Relaxed point defects in MgRuSi (Pnma)

Each is one defect in a periodic cell, named by the atoms that it adds and removes. Nearby atoms may have rearranged, and its site needn't be the most stable one. Unless it was free, the lattice is the bulk crystal's, which may come from another functional.

One Mg vacancy (Mg15Ru16Si16), relaxed in r2SCAN:
47
Lattice="-6.6843 0 6.9082 -6.6843 0 -6.9082 6.6843 -7.9571 0" pbc="T T T"
Si -2.031 -4.988 -6.07
Mg -3.284 -2.99 -4.641
Si -5.422 -0.922 -4.443
Ru -1.061 -4.993 -3.893
Ru -7.745 -0.975 -3.893
Ru 1.014 -6.962 -3.089
Ru -5.652 -2.946 -3.132
Si -1.349 -6.962 -2.612
Si -8.01 -2.97 -2.636
Si -1.325 -2.997 -2.636
Mg -3.447 -0.971 -2.365
Mg -3.415 -5.006 -2.301
Mg -10.099 -0.962 -2.301
Mg -0.071 -4.973 -1.2
Mg -6.755 -0.994 -1.2
Mg -6.744 -5.025 -1.113
Si 1.994 -6.962 -0.887
Si -4.671 -2.964 -0.944
Si -4.696 -6.962 -0.757
Ru -2.3 -6.962 -0.398
Ru 4.317 -6.962 -0.427
Ru -8.975 -3.016 -0.441
Ru -2.291 -2.952 -0.441
Ru 2.279 -4.956 0.364
Ru -4.326 -4.907 0.35
Ru -11.01 -1.06 0.35
Ru -4.405 -1.012 0.364
Si -1.987 -4.945 0.824
Si -8.671 -1.022 0.824
Si -2.031 -0.98 0.838
Mg -6.62 -2.971 1.122
Mg 0.064 -2.997 1.122
Mg 0.064 -6.962 1.156
Mg -3.336 -6.962 2.211
Mg 3.383 -6.962 2.262
Mg -3.284 -2.978 2.267
Si -5.422 -5.045 2.465
Si 1.321 -4.988 2.592
Si -5.364 -0.98 2.592
Ru -1.048 -4.969 3.039
Ru -7.733 -0.999 3.039
Ru -5.652 -3.022 3.776
Ru 1.011 -6.962 3.902
Si -1.368 -6.962 4.288
Mg -3.447 -4.997 4.543
Mg -6.744 -0.943 5.795
Si -4.671 -3.004 5.964

One Ru vacancy (Mg16Ru15Si16), relaxed in r2SCAN:
47
Lattice="-6.6843 0 6.9082 -6.6843 0 -6.9082 6.6843 -7.9571 0" pbc="T T T"
Si -1.991 -4.983 -6.083
Mg 0.032 -6.962 -5.66
Mg -3.274 -2.973 -4.629
Si -5.387 -1.063 -4.366
Ru -1.032 -4.948 -3.874
Ru -7.716 -1.02 -3.874
Ru -5.64 -2.966 -3.056
Si -1.365 -6.962 -2.753
Si -7.993 -2.974 -2.533
Si -1.309 -2.994 -2.533
Mg -3.407 -4.958 -2.303
Mg -3.363 -1.058 -2.259
Mg -10.091 -1.01 -2.303
Mg -6.727 -5.01 -1.183
Mg -0.018 -5.032 -1.229
Mg -6.703 -0.936 -1.229
Si -4.647 -6.962 -0.916
Si -4.679 -3.021 -0.855
Si 2.039 -6.962 -0.674
Ru -2.226 -6.962 -0.486
Ru 4.382 -6.962 -0.461
Ru -8.989 -2.959 -0.364
Ru -2.305 -3.009 -0.364
Ru -4.363 -5.025 0.399
Ru 2.319 -4.938 0.384
Ru -4.366 -1.029 0.384
Ru -11.047 -0.943 0.399
Si -1.978 -5.002 0.838
Si -8.662 -0.966 0.838
Si -1.991 -0.984 0.825
Mg 0.073 -3.028 1.116
Mg -6.612 -2.939 1.116
Mg 0.029 -6.962 1.19
Mg -3.278 -6.962 2.231
Mg 3.354 -6.962 2.22
Mg -3.274 -2.995 2.279
Si -5.387 -4.905 2.543
Si 1.353 -4.955 2.585
Si -5.332 -1.013 2.585
Ru -1.024 -4.932 3.053
Ru -7.708 -1.036 3.053
Ru 1.021 -6.962 3.815
Ru -5.64 -3.002 3.852
Si -1.355 -6.962 4.241
Mg -3.363 -4.91 4.649
Mg -6.727 -0.958 5.726
Si -4.679 -2.947 6.053

One Si vacancy (Mg16Ru16Si15), relaxed in r2SCAN:
47
Lattice="-6.6843 0 6.9082 -6.6843 0 -6.9082 6.6843 -7.9571 0" pbc="T T T"
Si -2.032 -5.029 -6.015
Mg 0.055 -6.962 -5.714
Mg -3.324 -3.02 -4.648
Si -5.346 -0.985 -4.32
Ru -1.042 -4.955 -3.824
Ru -7.726 -1.013 -3.824
Ru 1.069 -6.962 -3.063
Ru -5.63 -2.951 -3.023
Si -1.322 -6.962 -2.625
Si -8.017 -3.007 -2.579
Si -1.333 -2.961 -2.579
Mg -3.409 -4.916 -2.265
Mg -10.093 -1.051 -2.265
Mg -3.421 -0.917 -2.272
Mg -6.741 -4.99 -1.164
Mg -0.076 -4.994 -1.159
Mg -6.76 -0.974 -1.159
Si -4.668 -6.962 -0.881
Si -4.683 -2.88 -0.768
Ru -2.291 -6.962 -0.409
Ru 4.384 -6.962 -0.43
Ru -9.013 -3.057 -0.376
Ru -2.328 -2.911 -0.376
Ru 2.29 -5.214 0.37
Ru -4.388 -4.961 0.381
Ru -11.072 -1.007 0.381
Ru -4.394 -0.753 0.37
Si -2.027 -4.944 0.85
Si -8.711 -1.024 0.85
Si -2.032 -0.939 0.893
Mg 0.073 -6.962 1.135
Mg -6.653 -3.006 1.191
Mg 0.031 -2.962 1.191
Mg -3.28 -6.962 2.255
Mg 3.418 -6.962 2.343
Mg -3.324 -2.948 2.261
Si -5.346 -4.983 2.588
Si 1.368 -4.95 2.574
Si -5.317 -1.018 2.574
Ru -0.999 -4.961 3.033
Ru -7.684 -1.007 3.033
Ru 1.062 -6.962 3.825
Ru -5.63 -3.017 3.885
Si -1.323 -6.962 4.263
Mg -3.421 -5.051 4.637
Mg -6.741 -0.978 5.745
Si -4.683 -3.088 6.14
